Relaxed crystal structures

Sr5Ti2O9 (I4/mmm), relaxed in r2SCAN+U:
{"group": "I4/mmm", "cell": {"a": 3.856, "c": 30.625}, "sites": [["Sr", "2b", 0, 0, 0.5], ["Sr", "4e", 0, 0, 0.3752], ["Sr", "4e", 0, 0, 0.2096], ["Ti", "4e", 0, 0, 0.0652], ["O", "2a", 0, 0, 0], ["O", "8g", 0, 0.5, 0.0646], ["O", "4e", 0, 0, 0.1296], ["O", "4e", 0, 0, 0.2916]]}

Sr5Ti4O11(O2)2 (C2/m), relaxed in r2SCAN+U:
{"group": "C2/m", "cell": {"a": 38.573, "b": 3.913, "c": 3.935, "beta": 92.41}, "sites": [["Sr", "2d", 0, 0.5, 0.5], ["Sr", "4i", 0.6017, 0, 0.552], ["Sr", "4i", 0.7058, 0, 0.6084], ["Ti", "4i", 0.0506, 0, 0.0292], ["Ti", "4i", 0.1515, 0, 0.0806], ["O", "2a", 0, 0, 0], ["O", "4i", 0.5505, 0, 0.0171], ["O", "4i", 0.0508, 0, 0.5171], ["O", "4i", 0.1013, 0, 0.0362], ["O", "4i", 0.6508, 0, 0.0574], ["O", "4i", 0.1539, 0, 0.5547], ["O", "4i", 0.2031, 0, 1.0286], ["O", "4i", 0.2295, 0, 0.3039]]}

Sr6Ti5O14(O2)2 (P21/c), relaxed in r2SCAN+U:
{"group": "P2_1/c", "cell": {"a": 23.164, "b": 5.559, "c": 5.535, "beta": 94.96}, "sites": [["Sr", "4e", 0.0845, -0.0001, 0.5336], ["Sr", "4e", 0.2541, 0.0006, 0.6005], ["Sr", "4e", 0.4272, -0.006, 0.6646], ["Ti", "2a", 0, 0, 0], ["Ti", "4e", 0.1687, -0.0004, 0.0691], ["Ti", "4e", 0.3369, 0.0005, 0.1343], ["O", "4e", 0.995, 0.2557, 0.2425], ["O", "4e", 0.0844, 0.0293, 0.0295], ["O", "4e", 0.1741, 0.2444, 0.3164], ["O", "4e", 0.1637, 0.7546, 0.8028], ["O", "4e", 0.2533, 0.9687, 0.0886], ["O", "4e", 0.3328, 0.2511, 0.3722], ["O", "4e", 0.3438, 0.7445, 0.8691], ["O", "4e", 0.4229, 0.0506, 0.127], ["O", "4e", 0.4668, 0.9075, 0.2673]]}

Sr5Ti7O19 (Pmma), relaxed in r2SCAN+U:
{"group": "Pmma", "cell": {"a": 5.58, "b": 23.57, "c": 5.555}, "sites": [["Sr", "4k", 0.25, 0.1683, 0.7622], ["Sr", "4k", 0.25, 0.3346, 0.7515], ["Sr", "2f", 0.25, 0.5, 0.7497], ["Ti", "2a", 0, 0, 0], ["Ti", "4k", 0.25, 0.0906, 0.275], ["Ti", "4k", 0.25, 0.253, 0.2521], ["Ti", "4k", 0.25, 0.4176, 0.2502], ["O", "2e", 0.25, 0, 0.2504], ["O", "2e", 0.25, 0, 0.7816], ["O", "4g", 0, 0.0851, 0], ["O", "4h", 0, 0.099, 0.5], ["O", "4k", 0.25, 0.17, 0.2196], ["O", "4g", 0, 0.2573, 0], ["O", "4h", 0, 0.248, 0.5], ["O", "4k", 0.25, 0.335, 0.2784], ["O", "4g", 0, 0.4128, 0], ["O", "4h", 0, 0.4222, 0.5], ["O", "2f", 0.25, 0.5, 0.222]]}

Sr3Ti4O11 (Cccm), relaxed in r2SCAN+U:
{"group": "Cccm", "cell": {"a": 55.392, "b": 5.541, "c": 5.573}, "sites": [["Sr", "8l", 0.0741, 0.7565, 0], ["Sr", "8l", 0.1446, 0.7512, 0], ["Sr", "8l", 0.2149, 0.7495, 0], ["Ti", "4a", 0, 0, 0.25], ["Ti", "8l", 0.0401, 0.2712, 0], ["Ti", "8l", 0.1096, 0.2503, 0], ["Ti", "8l", 0.1797, 0.2504, 0], ["Ti", "4e", 0.25, 0.25, 0], ["O", "8l", 0.005, 0.2333, 0], ["O", "8g", 0.0362, 0, 0.25], ["O", "8g", 0.5441, 0, 0.25], ["O", "8l", 0.0744, 0.209, 0], ["O", "8g", 0.112, 0, 0.25], ["O", "8g", 0.607, 0, 0.25], ["O", "8l", 0.1446, 0.2816, 0], ["O", "8g", 0.1776, 0, 0.25], ["O", "8g", 0.6819, 0, 0.25], ["O", "8l", 0.2149, 0.2213, 0], ["O", "8g", 0.252, 0, 0.25]]}

Sr4Ti5O14 (C2/m), relaxed in r2SCAN+U:
{"group": "C2/m", "cell": {"a": 35.565, "b": 3.908, "c": 3.937, "beta": 90.76}, "sites": [["Sr", "4i", 0.5549, 0, 0.512], ["Sr", "4i", 0.665, 0, 0.5396], ["Ti", "2a", 0, 0, 0], ["Ti", "4i", 0.1097, 0, 0.0271], ["Ti", "4i", 0.2189, 0, 0.0648], ["O", "2b", 0, 0.5, 0], ["O", "2c", 0, 0, 0.5], ["O", "4i", 0.0549, 0, 0.0037], ["O", "4i", 0.6102, 0, 0.0079], ["O", "4i", 0.1093, 0, 0.507], ["O", "4i", 0.1647, 0, 1.0085], ["O", "4i", 0.7244, 0, 0.0035], ["O", "4i", 0.2139, 0, 0.5094]]}

Sr8Ti7O20(O2)2 (P21/c), relaxed in r2SCAN+U:
{"group": "P2_1/c", "cell": {"a": 30.951, "b": 5.553, "c": 5.534, "beta": 93.7}, "sites": [["Sr", "4e", 0.0631, 0.0002, 0.525], ["Sr", "4e", 0.1894, -0.0003, 0.5742], ["Sr", "4e", 0.3162, 0.0006, 0.6227], ["Sr", "4e", 0.4456, 0.9939, 0.671], ["Ti", "2a", 0, 0, 0], ["Ti", "4e", 0.1262, 0.0002, 0.0513], ["Ti", "4e", 0.2524, -0.0003, 0.1003], ["Ti", "4e", 0.378, 0.0004, 0.1487], ["O", "4e", 0.0035, 0.2455, 0.2558], ["O", "4e", 0.0631, 0.9722, 0.0222], ["O", "4e", 0.1226, 0.2537, 0.2892], ["O", "4e", 0.1298, 0.7458, 0.7997], ["O", "4e", 0.1894, 0.0288, 0.0667], ["O", "4e", 0.2563, 0.2468, 0.3436], ["O", "4e", 0.2487, 0.752, 0.8361], ["O", "4e", 0.3155, 0.969, 0.1111], ["O", "4e", 0.375, 0.2507, 0.3879], ["O", "4e", 0.3832, 0.7451, 0.8828], ["O", "4e", 0.4424, 0.0505, 0.1341], ["O", "4e", 0.4752, 0.9075, 0.2704]]}

Sr3Ti2O7 (Pmm2), relaxed in r2SCAN+U:
{"group": "Pmm2", "cell": {"a": 16.597, "b": 3.911, "c": 7.81}, "sites": [["Sr", "1a", 0, 0, 0.03], ["Sr", "2f", 0.1474, 0.5, 0.2608], ["Sr", "2f", 0.1638, 0.5, 0.7382], ["Sr", "2f", 0.383, 0.5, 0.2428], ["Sr", "2f", 0.3848, 0.5, 0.7424], ["Ti", "2e", 0.2612, 0, -0.0052], ["Ti", "2e", 0.2624, 0, 0.4926], ["Ti", "1c", 0.5, 0, -0.0058], ["Ti", "1c", 0.5, 0, 0.4909], ["O", "1b", 0, 0.5, 0.1853], ["O", "2e", 0.1428, 0, -0.0326], ["O", "2e", 0.1482, 0, 0.5032], ["O", "2f", 0.262, 0.5, -0.0087], ["O", "2f", 0.266, 0.5, 0.4918], ["O", "2e", 0.2575, 0, 0.2396], ["O", "2e", 0.2695, 0, 0.7412], ["O", "2e", 0.3813, 0, -0.0034], ["O", "2e", 0.3829, 0, 0.483], ["O", "1d", 0.5, 0.5, -0.0104], ["O", "1d", 0.5, 0.5, 0.4913], ["O", "1c", 0.5, 0, 0.2395], ["O", "1c", 0.5, 0, 0.7409]]}

Sr17Ti14O45 (Pmm2), relaxed in r2SCAN+U:
{"group": "Pmm2", "cell": {"a": 32.223, "b": 3.912, "c": 7.816}, "sites": [["Sr", "1a", 0, 0, 0.038], ["Sr", "2f", 0.0758, 0.5, 0.2699], ["Sr", "2f", 0.0844, 0.5, 0.7478], ["Sr", "2f", 0.1974, 0.5, 0.251], ["Sr", "2f", 0.1981, 0.5, 0.7518], ["Sr", "2f", 0.3183, 0.5, 0.2512], ["Sr", "2f", 0.3181, 0.5, 0.7501], ["Sr", "2f", 0.4393, 0.5, 0.2508], ["Sr", "2f", 0.4394, 0.5, 0.7502], ["Ti", "2e", 0.1344, 0, 0.0046], ["Ti", "2e", 0.1349, 0, 0.5018], ["Ti", "2e", 0.2572, 0, 0.002], ["Ti", "2e", 0.257, 0, 0.5003], ["Ti", "2e", 0.3786, 0, 0.0005], ["Ti", "2e", 0.3786, 0, 0.5014], ["Ti", "1c", 0.5, 0, 0.0014], ["Ti", "1c", 0.5, 0, 0.5006], ["O", "1b", 0, 0.5, 0.1937], ["O", "2e", 0.0734, 0, 0.9735], ["O", "2e", 0.0763, 0, 0.5144], ["O", "2f", 0.1347, 0.5, 1.0004], ["O", "2f", 0.137, 0.5, 0.5006], ["O", "2e", 0.1313, 0, 0.2487], ["O", "2e", 0.1396, 0, 0.7499], ["O", "2e", 0.1959, 0, 0.0119], ["O", "2e", 0.1972, 0, 0.4853], ["O", "2f", 0.2568, 0.5, 0.9989], ["O", "2f", 0.2577, 0.5, 0.4997], ["O", "2e", 0.2597, 0, 0.2486], ["O", "2e", 0.255, 0, 0.7494], ["O", "2e", 0.3177, 0, 0.9922], ["O", "2e", 0.3182, 0, 0.5056], ["O", "2f", 0.3785, 0.5, 0.9992], ["O", "2f", 0.3788, 0.5, 0.4987], ["O", "2e", 0.3776, 0, 0.2488], ["O", "2e", 0.3797, 0, 0.7492], ["O", "2e", 0.4393, 0, 0.0011], ["O", "2e", 0.4394, 0, 0.4969], ["O", "1d", 0.5, 0.5, 0.9987], ["O", "1d", 0.5, 0.5, 0.4992], ["O", "1c", 0.5, 0, 0.2488], ["O", "1c", 0.5, 0, 0.7491]]}

Sr9Ti6O20(O2) (P2/m), relaxed in r2SCAN+U:
{"group": "P2/m", "cell": {"a": 5.435, "b": 16.886, "c": 5.528, "beta": 90.06}, "sites": [["Sr", "1a", 0, 0, 0], ["Sr", "2j", 0.5, 0.1477, 0], ["Sr", "2k", 0, 0.165, 0.5], ["Sr", "2j", 0.5, 0.3833, 0], ["Sr", "2k", 0, 0.3853, 0.5], ["Ti", "2i", 0, 0.2668, 0], ["Ti", "2l", 0.5, 0.262, 0.5], ["Ti", "1b", 0, 0.5, 0], ["Ti", "1h", 0.5, 0.5, 0.5], ["O", "2m", 0.4973, 0, 0.1361], ["O", "2i", 0, 0.1419, 0], ["O", "2l", 0.5, 0.1532, 0.5], ["O", "4o", 0.228, 0.2667, 0.2681], ["O", "4o", 0.7342, 0.2646, 0.2301], ["O", "2i", 0, 0.3825, 0], ["O", "2l", 0.5, 0.3843, 0.5], ["O", "2n", 0.2732, 0.5, 0.2247], ["O", "2n", 0.7755, 0.5, 0.2729]]}

SrTiO3 (C2/m), relaxed in r2SCANh:
{"group": "C2/m", "cell": {"a": 28.078, "b": 3.84, "c": 7.876, "beta": 96.02}, "sites": [["Sr", "4i", 0.5707, 0, 0.2603], ["Sr", "4i", 0.5707, 0, 0.7938], ["Sr", "4i", 0.7043, 0, 0.8523], ["Ti", "2a", 0, 0, 0], ["Ti", "2c", 0, 0, 0.5], ["Ti", "4i", 0.1461, 0, 0.0784], ["Ti", "4i", 0.1352, 0, 0.5509], ["O", "2b", 0, 0.5, 0], ["O", "2d", 0, 0.5, 0.5], ["O", "4i", 0.0033, 0, 0.2551], ["O", "4i", 0.0689, 0, 0.0137], ["O", "4i", 0.0709, 0, 0.5407], ["O", "4i", 0.6372, 0, 0.0423], ["O", "4i", 0.6497, 0, 0.5543], ["O", "4i", 0.1348, 0, 0.3037], ["O", "4i", 0.1469, 0, 0.7877], ["O", "4i", 0.2098, 0, 0.0678]]}

Sr17Ti14O45 (Amm2), relaxed in r2SCAN+U:
{"group": "Amm2", "cell": {"a": 3.913, "b": 64.433, "c": 7.815}, "sites": [["Sr", "2a", 0, 0, 0.038], ["Sr", "4e", 0.5, 0.0379, 0.2704], ["Sr", "4e", 0.5, 0.0422, 0.7482], ["Sr", "4e", 0.5, 0.0987, 0.2512], ["Sr", "4e", 0.5, 0.099, 0.7524], ["Sr", "4e", 0.5, 0.1591, 0.2516], ["Sr", "4e", 0.5, 0.1591, 0.7507], ["Sr", "4e", 0.5, 0.2197, 0.2511], ["Sr", "4e", 0.5, 0.2197, 0.7513], ["Ti", "4d", 0, 0.0672, 0.005], ["Ti", "4d", 0, 0.0674, 0.5021], ["Ti", "4d", 0, 0.1286, 0.0022], ["Ti", "4d", 0, 0.1284, 0.5008], ["Ti", "4d", 0, 0.1894, 0.0014], ["Ti", "4d", 0, 0.1892, 0.5018], ["Ti", "4d", 0, 0.2501, 0.0016], ["O", "2b", 0.5, 0, 0.1937], ["O", "4d", 0, 0.0367, 0.9734], ["O", "4d", 0, 0.0382, 0.5155], ["O", "4e", 0.5, 0.0674, 0.0008], ["O", "4e", 0.5, 0.0685, 0.5011], ["O", "4d", 0, 0.0656, 0.2491], ["O", "4d", 0, 0.0699, 0.7503], ["O", "4d", 0, 0.098, 0.0136], ["O", "4d", 0, 0.0986, 0.4844], ["O", "4e", 0.5, 0.1284, 0.9995], ["O", "4e", 0.5, 0.1289, 0.5001], ["O", "4d", 0, 0.1301, 0.2492], ["O", "4d", 0, 0.1272, 0.7499], ["O", "4d", 0, 0.1588, 0.9897], ["O", "4d", 0, 0.1591, 0.509], ["O", "4e", 0.5, 0.1892, 0.9995], ["O", "4e", 0.5, 0.1894, 0.4993], ["O", "4d", 0, 0.1883, 0.2493], ["O", "4d", 0, 0.1904, 0.7496], ["O", "4d", 0, 0.2196, 0.0073], ["O", "4d", 0, 0.2197, 0.4915], ["O", "4e", 0.5, 0.2499, 0.9994], ["O", "4d", 0, 0.2509, 0.2494]]}

Sr8Ti7O20(O2)2 (Aea2), relaxed in r2SCAN+U:
{"group": "Aea2", "cell": {"a": 5.551, "b": 61.663, "c": 5.538}, "sites": [["Sr", "8b", 0.0002, 0.0316, 0.5061], ["Sr", "8b", -0.0003, 0.0949, 0.507], ["Sr", "8b", 0.0006, 0.1584, 0.509], ["Sr", "8b", 0.9946, 0.2231, 0.5095], ["Ti", "4a", 0, 0, 0.0079], ["Ti", "8b", 0.0001, 0.0632, 0.0084], ["Ti", "8b", -0.0001, 0.1264, 0.0098], ["Ti", "8b", 0.0002, 0.1893, 0.0126], ["O", "8b", 0.2496, 0.0018, 0.2499], ["O", "8b", 0.9723, 0.0316, 0.9995], ["O", "8b", 0.2508, 0.0614, 0.2486], ["O", "8b", 0.7485, 0.065, 0.7509], ["O", "8b", 0.0283, 0.0948, 0.9992], ["O", "8b", 0.2482, 0.1283, 0.2504], ["O", "8b", 0.7507, 0.1246, 0.7484], ["O", "8b", 0.9703, 0.158, 0.9979], ["O", "8b", 0.2509, 0.1879, 0.2529], ["O", "8b", 0.7453, 0.1918, 0.7449], ["O", "8b", 0.0478, 0.2216, 0.9757], ["O", "8b", 0.9073, 0.238, 0.1047]]}

Sr8Ti7O20(O2)2 (Cmce), relaxed in r2SCAN+U:
{"group": "Cmce", "cell": {"a": 59.325, "b": 5.62, "c": 5.629}, "sites": [["Sr", "8d", 0.5326, 0, 0], ["Sr", "8d", 0.5978, 0, 0], ["Sr", "8d", 0.6624, 0, 0], ["Sr", "8d", 0.7247, 0, 0], ["Ti", "4a", 0, 0, 0], ["Ti", "8d", 0.0653, 0, 0], ["Ti", "8d", 0.1306, 0, 0], ["Ti", "8d", 0.1959, 0, 0], ["O", "8f", 0, 0.2506, 0.2494], ["O", "8d", 0.0326, 0, 0], ["O", "16g", 0.0653, 0.2494, 0.2506], ["O", "8d", 0.0979, 0, 0], ["O", "16g", 0.1304, 0.2498, 0.2494], ["O", "8d", 0.1632, 0, 0], ["O", "16g", 0.1945, 0.2608, 0.2605], ["O", "16g", 0.2303, 0.0884, 0.0901]]}

Sr8Ti7O20(O2)2 (P-1), relaxed in r2SCAN+U:
{"group": "P-1", "cell": {"a": 3.927, "b": 7.799, "c": 31.181, "alpha": 93.58, "beta": 92.15, "gamma": 90.04}, "sites": [["Sr", "2i", 0.5207, 0.2654, 0.0628], ["Sr", "2i", 0.5207, 0.7652, 0.0628], ["Sr", "2i", 0.5615, 0.2957, 0.1885], ["Sr", "2i", 0.5615, 0.7961, 0.1886], ["Sr", "2i", 0.6037, 0.3268, 0.3153], ["Sr", "2i", 0.6046, 0.8263, 0.3147], ["Sr", "2i", 0.7757, 0.3608, 0.4507], ["Sr", "2i", 0.5871, 0.8595, 0.4455], ["Ti", "1a", 0, 0, 0], ["Ti", "1c", 0, 0.5, 0], ["Ti", "2i", 0.0427, 0.0302, 0.1256], ["Ti", "2i", 0.0429, 0.5306, 0.1256], ["Ti", "2i", 0.0849, 0.0612, 0.2512], ["Ti", "2i", 0.0847, 0.56, 0.251], ["Ti", "2i", 0.1342, 0.0901, 0.3759], ["Ti", "2i", 0.1342, 0.5897, 0.3756], ["O", "1d", 0.5, 0, 0], ["O", "1e", 0.5, 0.5, 0], ["O", "2i", 0.9991, 0.2493, 0.9973], ["O", "2i", 0.0178, 0.0267, 0.0628], ["O", "2i", 0.0177, 0.505, 0.0628], ["O", "2i", 0.5354, 0.0317, 0.1257], ["O", "2i", 0.5351, 0.5316, 0.1256], ["O", "2i", 0.0362, 0.2824, 0.1285], ["O", "2i", 0.0342, 0.781, 0.1227], ["O", "2i", 0.054, 0.0349, 0.1885], ["O", "2i", 0.0531, 0.5604, 0.1884], ["O", "2i", 0.5717, 0.0636, 0.2515], ["O", "2i", 0.5707, 0.5634, 0.2511], ["O", "2i", 0.0702, 0.3123, 0.2473], ["O", "2i", 0.0729, 0.8145, 0.2548], ["O", "2i", 0.09, 0.0978, 0.3143], ["O", "2i", 0.0866, 0.5611, 0.3138], ["O", "2i", 0.6052, 0.0931, 0.3786], ["O", "2i", 0.6029, 0.599, 0.3771], ["O", "2i", 0.1109, 0.3465, 0.3818], ["O", "2i", 0.1065, 0.8447, 0.3708], ["O", "2i", 0.0868, 0.0676, 0.4413], ["O", "2i", 0.0761, 0.6503, 0.4392], ["O", "2i", 0.3109, 0.1613, 0.4735], ["O", "2i", 0.3133, 0.5761, 0.47]]}
